Relaxed structures: R-3m YOF(0001) on Pnma Ca3SiO(110)

6 cells of YOF(0001) on 1 of Ca3SiO(110), with [10-10] along [001]; the film is strained by +1.4% and +1.1% in the plane and −1.1% along its normal. The learned potential PET-MAD placed the film on the substrate, for up to three pairs of terminations. DFT then relaxed up to 6 Å on each side of the interface, with the rest of the substrate held and the rest of the film rigid, and the same atoms of each slab alone.

The interface (54 Ca, 36 F, 54 O, 18 Si and 36 Y atoms), relaxed in r2SCAN+rVV10:
198
Lattice="6.652 0 0 0 11.4833 0 0 0 57.6" pbc="T T F"
Ca 2.933 7.651 7.069
Ca 5.398 10.337 7.085
Si 6.509 7.644 7.162
Ca 5.399 5.028 7.271
O 3.45 5.813 8.326
O 6.632 11.402 8.455
Ca 1.701 1.021 9.22
Ca 1.383 6.289 9.481
Ca 0.448 9.506 9.578
Si 3.445 9.744 9.614
Ca 4.792 7.083 9.723
Ca 5.17 0.861 9.838
Si 6.556 3.702 9.757
Ca 3.509 3.983 9.774
O 3.299 1.93 10.895
O 0.043 7.637 11.011
Ca 1.576 2.887 12.172
Ca 3.07 11.461 12.241
Si 3.321 5.705 12.342
Ca 6.436 5.733 12.322
Ca 1.832 8.356 12.305
Ca 5.192 8.861 12.334
Si 0.027 0.028 12.423
Ca 4.945 2.76 12.434
O 0 3.819 13.662
O 3.326 9.56 13.662
Ca 1.707 4.877 14.889
Ca 0.218 1.904 15.013
Si 3.329 1.915 15.029
Si 0.003 7.638 15.002
Ca 3.544 7.649 15.018
Ca 4.945 10.67 14.962
Ca 5.033 4.675 15.141
Ca 1.619 10.366 15.069
O 3.326 5.734 16.369
O 0 11.476 16.369
Ca 1.619 6.793 17.596
Ca 5.033 1.102 17.669
Ca 3.108 3.819 17.72
Si 6.649 3.83 17.736
Si 3.323 9.553 17.709
Ca 6.434 9.564 17.725
Ca 1.707 0.798 17.776
Ca 4.945 6.591 17.848
O 3.326 1.907 19.076
O 0 7.649 19.076
Ca 1.707 8.708 20.304
Ca 4.945 3.017 20.376
Ca 0.218 5.734 20.427
Si 3.329 5.745 20.443
Si 0.003 11.468 20.416
Ca 3.544 11.479 20.432
Ca 1.619 2.713 20.483
Ca 5.033 8.506 20.555
O 0 3.823 21.783
O 3.326 9.564 21.783
Ca 1.619 10.623 23.011
Si 3.323 1.9 23.123
Ca 6.434 1.911 23.139
Ca 5.033 4.933 23.083
Ca 3.108 7.649 23.134
Si 6.649 7.66 23.15
Ca 1.707 4.628 23.19
Ca 4.945 10.421 23.262
O 3.326 5.738 24.49
O 0 11.479 24.49
Ca 1.736 1.028 25.718
Si 0.015 3.767 25.798
Ca 1.488 6.486 25.769
Si 3.32 9.602 25.786
Ca 5.072 0.94 25.915
Ca 3.53 3.833 25.855
Ca 4.842 6.902 25.913
Ca 0.117 9.568 25.902
O 3.375 1.86 27.248
O 0.009 7.65 27.235
Si 3.35 5.617 28.329
Ca 1.976 8.297 28.316
Ca 1.599 2.924 28.443
Ca 3.295 11.261 28.366
Si 0.113 0.012 28.49
Ca 6.498 5.723 28.546
Ca 5.032 2.802 28.669
Ca 5.276 8.81 29.043
O 0.008 3.818 29.67
O 3.219 9.432 29.779
Ca 1.434 10.197 30.903
Ca 3.239 6.748 31.013
Si 0.287 7.536 31.504
Ca 0.289 4.568 31.607
F 2.479 4.927 32.135
F 5 4.59 32.976
F 1.29 10.745 33.12
F 1.02 2.897 33.212
F 4.482 1.024 33.315
F 4.319 8.752 33.344
Y 5.582 6.848 34.158
Y 2.277 1.038 34.33
Y 5.593 2.867 34.337
Y 2.285 4.79 34.322
Y 2.23 8.72 34.26
Y 5.532 10.579 34.274
O 3.323 6.705 34.706
O 3.384 2.952 34.847
O 0.133 4.932 34.81
O 0.046 8.71 34.84
O 0.069 0.969 34.859
O 3.333 10.628 34.867
O 5.61 2.947 36.53
O 5.559 6.785 36.5
O 2.272 8.654 36.514
O 5.564 10.584 36.523
O 2.272 1.047 36.555
O 2.29 4.848 36.598
Y 3.384 6.764 37.048
Y 0.053 1.008 37.089
Y 3.381 2.949 37.117
Y 0.056 4.895 37.057
Y 0.035 8.667 37.065
Y 3.368 10.582 37.086
F 4.495 1.027 38.106
F 1.151 2.934 38.111
F 4.513 4.855 38.107
F 1.138 6.776 38.094
F 4.477 8.681 38.108
F 1.152 10.586 38.089
F 0.046 1.025 39.464
F 3.372 2.939 39.464
F 0.046 4.853 39.464
F 3.372 6.767 39.464
F 0.046 8.681 39.464
F 3.372 10.595 39.464
Y 4.48 1.026 40.492
Y 1.154 2.94 40.492
Y 4.48 4.854 40.492
Y 1.154 6.767 40.492
Y 4.48 8.681 40.492
Y 1.154 10.595 40.492
O 2.265 1.025 41.031
O 5.591 2.939 41.031
O 2.265 4.853 41.031
O 5.591 6.766 41.031
O 2.265 8.68 41.031
O 5.591 10.594 41.031
O 4.48 1.025 42.747
O 1.154 2.939 42.747
O 4.48 4.853 42.747
O 1.154 6.767 42.747
O 4.48 8.68 42.747
O 1.154 10.594 42.747
Y 2.263 1.025 43.286
Y 5.589 2.939 43.286
Y 2.263 4.853 43.286
Y 5.589 6.767 43.286
Y 2.263 8.681 43.286
Y 5.589 10.595 43.286
F 0.047 1.024 44.314
F 3.373 2.938 44.314
F 0.047 4.852 44.314
F 3.373 6.766 44.314
F 0.047 8.68 44.314
F 3.373 10.594 44.314
F 2.263 1.025 45.675
F 5.589 2.939 45.675
F 2.263 4.853 45.675
F 5.589 6.767 45.675
F 2.263 8.681 45.675
F 5.589 10.595 45.675
Y 0.044 1.026 46.714
Y 3.37 2.94 46.714
Y 0.044 4.854 46.714
Y 3.37 6.768 46.714
Y 0.044 8.681 46.714
Y 3.37 10.595 46.714
O 4.481 1.024 47.261
O 1.155 2.938 47.261
O 4.481 4.852 47.261
O 1.155 6.766 47.261
O 4.481 8.68 47.261
O 1.155 10.594 47.261
O 0.04 1.023 48.943
O 3.366 2.937 48.943
O 0.04 4.851 48.943
O 3.366 6.765 48.943
O 0.04 8.679 48.943
O 3.366 10.593 48.943
Y 4.478 1.023 49.497
Y 1.152 2.937 49.497
Y 4.478 4.851 49.497
Y 1.152 6.765 49.497
Y 4.478 8.678 49.497
Y 1.152 10.592 49.497
F 2.256 1.025 50.532
F 5.582 2.939 50.532
F 2.256 4.853 50.532
F 5.582 6.767 50.532
F 2.256 8.681 50.532
F 5.582 10.595 50.532

The strained slab of R-3m YOF(0001) alone (36 F, 36 O and 36 Y atoms), relaxed in r2SCAN+rVV10:
108
Lattice="6.652 0 0 0 11.4833 0 0 0 30.72" pbc="T T F"
F 4.533 0.989 6.732
F 1.207 2.903 6.732
F 4.533 4.816 6.732
F 1.207 6.73 6.732
F 4.533 8.644 6.732
F 1.207 10.558 6.732
Y 2.312 0.989 7.768
Y 5.638 2.903 7.768
Y 2.312 4.816 7.768
Y 5.638 6.73 7.768
Y 2.312 8.644 7.768
Y 5.638 10.558 7.768
O 0.097 0.989 8.317
O 3.423 2.903 8.317
O 0.097 4.816 8.317
O 3.423 6.73 8.317
O 0.097 8.644 8.317
O 3.423 10.558 8.317
O 2.31 0.989 10
O 5.636 2.903 10
O 2.31 4.817 10
O 5.636 6.731 10
O 2.31 8.644 10
O 5.636 10.558 10
Y 0.094 0.989 10.547
Y 3.42 2.903 10.547
Y 0.094 4.817 10.547
Y 3.42 6.731 10.547
Y 0.094 8.645 10.547
Y 3.42 10.559 10.547
F 4.527 0.989 11.576
F 1.201 2.903 11.576
F 4.527 4.817 11.576
F 1.201 6.731 11.576
F 4.527 8.645 11.576
F 1.201 10.559 11.576
F 0.089 0.988 12.946
F 3.415 2.902 12.946
F 0.089 4.816 12.946
F 3.415 6.73 12.946
F 0.089 8.644 12.946
F 3.415 10.558 12.946
Y 4.522 0.989 13.974
Y 1.196 2.903 13.974
Y 4.522 4.817 13.974
Y 1.196 6.731 13.974
Y 4.522 8.645 13.974
Y 1.196 10.559 13.974
O 2.308 0.988 14.512
O 5.634 2.902 14.512
O 2.308 4.816 14.512
O 5.634 6.73 14.512
O 2.308 8.644 14.512
O 5.634 10.557 14.512
O 4.522 0.988 16.229
O 1.196 2.902 16.229
O 4.522 4.816 16.229
O 1.196 6.73 16.229
O 4.522 8.644 16.229
O 1.196 10.558 16.229
Y 2.306 0.989 16.768
Y 5.632 2.903 16.768
Y 2.306 4.816 16.768
Y 5.632 6.73 16.768
Y 2.306 8.644 16.768
Y 5.632 10.558 16.768
F 0.089 0.987 17.796
F 3.415 2.901 17.796
F 0.089 4.815 17.796
F 3.415 6.729 17.796
F 0.089 8.643 17.796
F 3.415 10.557 17.796
F 2.306 0.988 19.156
F 5.632 2.902 19.156
F 2.306 4.816 19.156
F 5.632 6.73 19.156
F 2.306 8.644 19.156
F 5.632 10.558 19.156
Y 0.087 0.989 20.196
Y 3.413 2.903 20.196
Y 0.087 4.817 20.196
Y 3.413 6.731 20.196
Y 0.087 8.645 20.196
Y 3.413 10.559 20.196
O 4.523 0.988 20.743
O 1.197 2.901 20.743
O 4.523 4.815 20.743
O 1.197 6.729 20.743
O 4.523 8.643 20.743
O 1.197 10.557 20.743
O 0.083 0.987 22.424
O 3.409 2.901 22.424
O 0.083 4.814 22.424
O 3.409 6.728 22.424
O 0.083 8.642 22.424
O 3.409 10.556 22.424
Y 4.521 0.986 22.979
Y 1.194 2.9 22.979
Y 4.521 4.814 22.979
Y 1.194 6.728 22.979
Y 4.521 8.642 22.979
Y 1.194 10.556 22.979
F 2.298 0.989 24.013
F 5.624 2.902 24.013
F 2.298 4.816 24.013
F 5.624 6.73 24.013
F 2.298 8.644 24.013
F 5.624 10.558 24.013

The interface (54 Ca, 36 F, 54 O, 18 Si and 36 Y atoms), relaxed in r2SCAN+rVV10:
198
Lattice="6.652 0 0 0 11.4833 0 0 0 57.6" pbc="T T F"
Ca 6.238 1.861 7.052
Ca 2.053 4.591 7.096
Si 3.186 1.901 7.175
Ca 2.104 10.756 7.299
O 0.124 0.063 8.336
O 3.289 5.671 8.46
Ca 4.994 6.782 9.263
Ca 4.731 0.597 9.566
Ca 3.77 3.776 9.577
Si 0.106 4.017 9.602
Ca 1.466 1.346 9.696
Ca 1.819 6.603 9.835
Si 3.232 9.46 9.792
Ca 0.169 9.737 9.789
O 6.62 7.683 10.916
O 3.323 1.916 11.028
Ca 4.926 8.675 12.217
Ca 3.094 0.001 12.335
Ca 1.708 3.085 12.257
Ca 6.383 5.743 12.26
Si 6.611 0.015 12.367
Ca 4.945 2.76 12.447
Si 3.347 5.743 12.417
Ca 1.626 8.478 12.439
O 0 3.819 13.675
O 3.326 9.56 13.675
Ca 1.707 4.877 14.902
Ca 0.218 1.904 15.026
Si 3.329 1.915 15.042
Si 0.003 7.638 15.015
Ca 3.544 7.649 15.031
Ca 4.945 10.67 14.975
Ca 1.619 10.366 15.082
Ca 5.033 4.675 15.154
O 3.326 5.734 16.382
O 0 11.476 16.382
Ca 1.619 6.793 17.61
Ca 5.033 1.102 17.682
Ca 3.108 3.819 17.733
Si 6.649 3.83 17.749
Si 3.323 9.553 17.722
Ca 6.434 9.564 17.738
Ca 1.707 0.798 17.789
Ca 4.945 6.591 17.861
O 3.326 1.907 19.089
O 0 7.649 19.089
Ca 1.707 8.708 20.317
Ca 4.945 3.017 20.389
Ca 0.218 5.734 20.44
Si 0.003 11.468 20.429
Ca 3.544 11.479 20.445
Ca 1.619 2.713 20.496
Si 3.329 5.745 20.456
Ca 5.033 8.506 20.568
O 0 3.823 21.796
O 3.326 9.564 21.796
Ca 1.619 10.623 23.024
Si 3.323 1.9 23.136
Ca 5.033 4.933 23.096
Ca 3.108 7.649 23.147
Ca 6.434 1.911 23.152
Ca 1.707 4.628 23.203
Si 6.649 7.66 23.163
Ca 4.945 10.421 23.275
O 3.326 5.738 24.503
O 0 11.479 24.503
Ca 4.856 0.779 25.817
Si 0.006 3.858 25.789
Ca 4.991 6.813 25.797
Si 3.344 9.525 25.834
Ca 1.56 1.139 25.897
Ca 3.434 3.838 25.932
Ca 1.665 6.642 25.852
Ca 0.206 9.577 25.858
O 3.356 1.916 27.255
O 0.056 7.615 27.257
Ca 5.316 2.587 28.341
Si 0.061 11.384 28.338
Ca 6.648 5.544 28.388
Si 3.441 5.753 28.503
Ca 5.013 8.715 28.521
Ca 1.805 8.53 28.584
Ca 3.193 11.481 28.569
Ca 1.939 3.059 29.081
O 3.364 9.572 29.68
O 6.548 3.743 29.787
Ca 4.762 4.468 30.926
Ca 6.535 0.896 31.047
Si 3.628 1.786 31.558
Ca 3.528 10.295 31.639
F 5.734 10.581 32.146
F 1.594 10.365 33.012
F 4.564 5.026 33.143
F 4.261 8.637 33.247
F 0.958 3.03 33.383
F 1.095 6.783 33.354
Y 2.207 1.127 34.193
Y 5.504 2.989 34.28
Y 2.149 4.856 34.311
Y 5.545 10.551 34.346
Y 5.539 6.795 34.363
Y 2.199 8.625 34.377
O 6.597 0.975 34.731
O 3.394 10.682 34.843
O 3.323 2.99 34.873
O 6.599 4.903 34.899
O 3.331 6.726 34.898
O 6.642 8.712 34.879
O 2.179 1.062 36.53
O 5.544 2.925 36.542
O 2.179 4.856 36.558
O 5.537 6.804 36.589
O 2.22 8.705 36.566
O 5.554 10.608 36.626
Y 0 1.038 37.077
Y 3.307 2.942 37.097
Y 6.634 4.854 37.117
Y 3.317 6.765 37.125
Y 6.643 8.709 37.149
Y 3.322 10.653 37.09
F 4.405 1.051 38.127
F 1.093 2.954 38.141
F 4.419 4.859 38.122
F 1.108 6.785 38.139
F 4.417 8.694 38.143
F 1.126 10.616 38.139
F 6.639 1.042 39.497
F 3.313 2.956 39.497
F 6.639 4.869 39.497
F 3.313 6.783 39.497
F 6.639 8.697 39.497
F 3.313 10.611 39.497
Y 4.421 1.042 40.525
Y 1.095 2.956 40.525
Y 4.421 4.87 40.525
Y 1.095 6.784 40.525
Y 4.421 8.698 40.525
Y 1.095 10.612 40.525
O 2.206 1.041 41.063
O 5.532 2.955 41.063
O 2.206 4.869 41.063
O 5.532 6.783 41.063
O 2.206 8.697 41.063
O 5.532 10.611 41.063
O 4.42 1.041 42.78
O 1.095 2.955 42.78
O 4.42 4.869 42.78
O 1.095 6.783 42.78
O 4.42 8.697 42.78
O 1.095 10.611 42.78
Y 2.204 1.042 43.319
Y 5.53 2.956 43.319
Y 2.204 4.87 43.319
Y 5.53 6.784 43.319
Y 2.204 8.697 43.319
Y 5.53 10.611 43.319
F 6.639 1.041 44.347
F 3.313 2.955 44.347
F 6.639 4.868 44.347
F 3.313 6.782 44.347
F 6.639 8.696 44.347
F 3.313 10.61 44.347
F 2.204 1.042 45.707
F 5.53 2.956 45.707
F 2.204 4.869 45.707
F 5.53 6.783 45.707
F 2.204 8.697 45.707
F 5.53 10.611 45.707
Y 6.637 1.042 46.747
Y 3.311 2.956 46.747
Y 6.637 4.87 46.747
Y 3.311 6.784 46.747
Y 6.637 8.698 46.747
Y 3.311 10.612 46.747
O 4.422 1.041 47.294
O 1.096 2.955 47.294
O 4.422 4.869 47.294
O 1.096 6.782 47.294
O 4.422 8.696 47.294
O 1.096 10.61 47.294
O 6.633 1.04 48.975
O 3.307 2.954 48.975
O 6.633 4.868 48.975
O 3.307 6.781 48.975
O 6.633 8.695 48.975
O 3.307 10.609 48.975
Y 4.419 1.039 49.53
Y 1.093 2.953 49.53
Y 4.419 4.867 49.53
Y 1.093 6.781 49.53
Y 4.419 8.695 49.53
Y 1.093 10.609 49.53
F 2.197 1.042 50.564
F 5.523 2.956 50.564
F 2.197 4.869 50.564
F 5.523 6.783 50.564
F 2.197 8.697 50.564
F 5.523 10.611 50.564

The interface (54 Ca, 36 F, 54 O, 18 Si and 36 Y atoms), relaxed in r2SCAN+rVV10:
198
Lattice="6.652 0 0 0 11.4833 0 0 0 57.6" pbc="T T F"
Ca 2.184 4.585 7.002
Si 3.314 1.906 7.074
Ca 6.296 1.978 7.152
Ca 4.345 10.701 7.308
O 6.353 0.02 8.325
O 3.296 5.637 8.469
Ca 4.987 6.734 9.325
Ca 1.757 0.983 9.387
Ca 3.722 3.723 9.573
Ca 0.248 9.638 9.583
Si 0.124 3.856 9.656
Si 3.33 9.512 9.821
Ca 1.812 6.502 9.86
Ca 5.059 0.787 9.996
O 0.019 7.655 10.908
O 3.331 1.882 11.05
Ca 1.633 2.977 12.18
Ca 5.002 8.704 12.237
Ca 6.41 5.728 12.299
Si 3.358 5.72 12.421
Ca 1.677 8.475 12.415
Si 0.006 11.464 12.421
Ca 3.059 11.475 12.384
Ca 4.945 2.76 12.476
O 0 3.819 13.704
O 3.326 9.56 13.704
Ca 1.707 4.877 14.931
Si 0.003 7.638 15.044
Ca 4.945 10.67 15.004
Ca 0.218 1.904 15.055
Si 3.329 1.915 15.071
Ca 3.544 7.649 15.06
Ca 1.619 10.366 15.111
Ca 5.033 4.675 15.183
O 3.326 5.734 16.411
O 0 11.476 16.411
Ca 1.619 6.793 17.639
Ca 5.033 1.102 17.711
Ca 1.707 0.798 17.818
Ca 3.108 3.819 17.762
Si 6.649 3.83 17.778
Si 3.323 9.553 17.751
Ca 6.434 9.564 17.767
Ca 4.945 6.591 17.89
O 3.326 1.907 19.118
O 0 7.649 19.118
Ca 1.707 8.708 20.346
Ca 4.945 3.017 20.418
Ca 1.619 2.713 20.525
Ca 0.218 5.734 20.469
Si 3.329 5.745 20.485
Si 0.003 11.468 20.458
Ca 3.544 11.479 20.474
Ca 5.033 8.506 20.597
O 0 3.823 21.825
O 3.326 9.564 21.825
Ca 5.033 4.933 23.125
Ca 1.619 10.623 23.053
Si 3.323 1.9 23.165
Ca 6.434 1.911 23.181
Ca 1.707 4.628 23.232
Ca 3.108 7.649 23.176
Si 6.649 7.66 23.192
Ca 4.945 10.421 23.304
O 3.326 5.738 24.532
O 0 11.479 24.532
Ca 1.812 0.943 25.682
Si 6.614 3.865 25.767
Ca 4.95 6.856 25.782
Ca 3.513 3.835 25.936
Ca 1.622 6.605 25.936
Ca 0.175 9.579 25.911
Si 3.31 9.554 25.859
Ca 5.098 0.955 26.082
O 3.294 1.921 27.269
O 6.604 7.61 27.3
Ca 1.325 2.77 28.201
Ca 6.393 5.554 28.446
Si 6.65 11.405 28.43
Ca 4.911 8.765 28.472
Ca 3.103 0.005 28.615
Si 3.148 5.696 28.569
Ca 1.702 8.508 28.73
Ca 4.644 2.952 29.118
O 3.322 9.582 29.745
O 0.043 3.665 29.76
Ca 0.126 1.261 31.096
Ca 1.627 4.461 31.069
Ca 3.84 10.36 31.623
Si 3.365 1.823 31.667
F 5.969 10.856 32.226
F 0.394 3.083 32.562
F 1.482 6.081 33.023
F 4.772 8.464 33.236
F 1.808 10.161 33.24
F 4.822 4.695 33.483
Y 2.594 0.77 34.281
Y 5.784 2.762 34.298
Y 6.097 10.241 34.311
Y 2.666 4.601 34.405
Y 5.984 6.435 34.355
Y 2.728 8.438 34.42
O 0.362 0.81 34.743
O 0.503 8.317 34.845
O 3.884 10.421 34.833
O 0.449 4.556 34.946
O 3.722 6.535 34.927
O 3.63 2.661 34.986
O 2.594 0.732 36.632
O 5.919 2.669 36.604
O 5.962 6.501 36.58
O 2.677 8.482 36.601
O 6.037 10.311 36.584
O 2.65 4.617 36.652
Y 0.411 0.776 37.102
Y 3.786 10.384 37.13
Y 3.717 2.661 37.178
Y 0.412 4.564 37.153
Y 3.761 6.512 37.172
Y 0.447 8.414 37.156
F 4.862 0.745 38.165
F 1.508 2.68 38.17
F 4.866 4.608 38.186
F 1.533 6.538 38.166
F 4.881 8.425 38.168
F 1.537 10.314 38.193
F 0.421 0.767 39.535
F 3.747 2.681 39.535
F 0.421 4.595 39.535
F 3.747 6.509 39.535
F 0.421 8.423 39.535
F 3.747 10.336 39.535
Y 4.855 0.768 40.563
Y 1.529 2.682 40.563
Y 4.855 4.596 40.563
Y 1.529 6.509 40.563
Y 4.855 8.423 40.563
Y 1.529 10.337 40.563
O 2.641 0.767 41.102
O 5.967 2.681 41.102
O 2.641 4.595 41.102
O 5.967 6.508 41.102
O 2.641 8.422 41.102
O 5.967 10.336 41.102
O 4.855 0.767 42.819
O 1.529 2.681 42.819
O 4.855 4.595 42.819
O 1.529 6.508 42.819
O 4.855 8.422 42.819
O 1.529 10.336 42.819
Y 2.639 0.767 43.357
Y 5.965 2.681 43.357
Y 2.639 4.595 43.357
Y 5.965 6.509 43.357
Y 2.639 8.423 43.357
Y 5.965 10.337 43.357
F 0.422 0.766 44.385
F 3.748 2.68 44.385
F 0.422 4.594 44.385
F 3.748 6.508 44.385
F 0.422 8.422 44.385
F 3.748 10.335 44.385
F 2.639 0.767 45.746
F 5.965 2.681 45.746
F 2.639 4.595 45.746
F 5.965 6.509 45.746
F 2.639 8.423 45.746
F 5.965 10.336 45.746
Y 0.42 0.768 46.785
Y 3.746 2.682 46.785
Y 0.42 4.596 46.785
Y 3.746 6.51 46.785
Y 0.42 8.423 46.785
Y 3.746 10.337 46.785
O 4.856 0.766 47.332
O 1.53 2.68 47.332
O 4.856 4.594 47.332
O 1.53 6.508 47.332
O 4.856 8.422 47.332
O 1.53 10.336 47.332
O 0.416 0.765 49.014
O 3.742 2.679 49.014
O 0.416 4.593 49.014
O 3.742 6.507 49.014
O 0.416 8.421 49.014
O 3.742 10.335 49.014
Y 4.853 0.765 49.568
Y 1.527 2.679 49.568
Y 4.853 4.593 49.568
Y 1.527 6.507 49.568
Y 4.853 8.42 49.568
Y 1.527 10.334 49.568
F 2.631 0.767 50.603
F 5.957 2.681 50.603
F 2.631 4.595 50.603
F 5.957 6.509 50.603
F 2.631 8.423 50.603
F 5.957 10.336 50.603
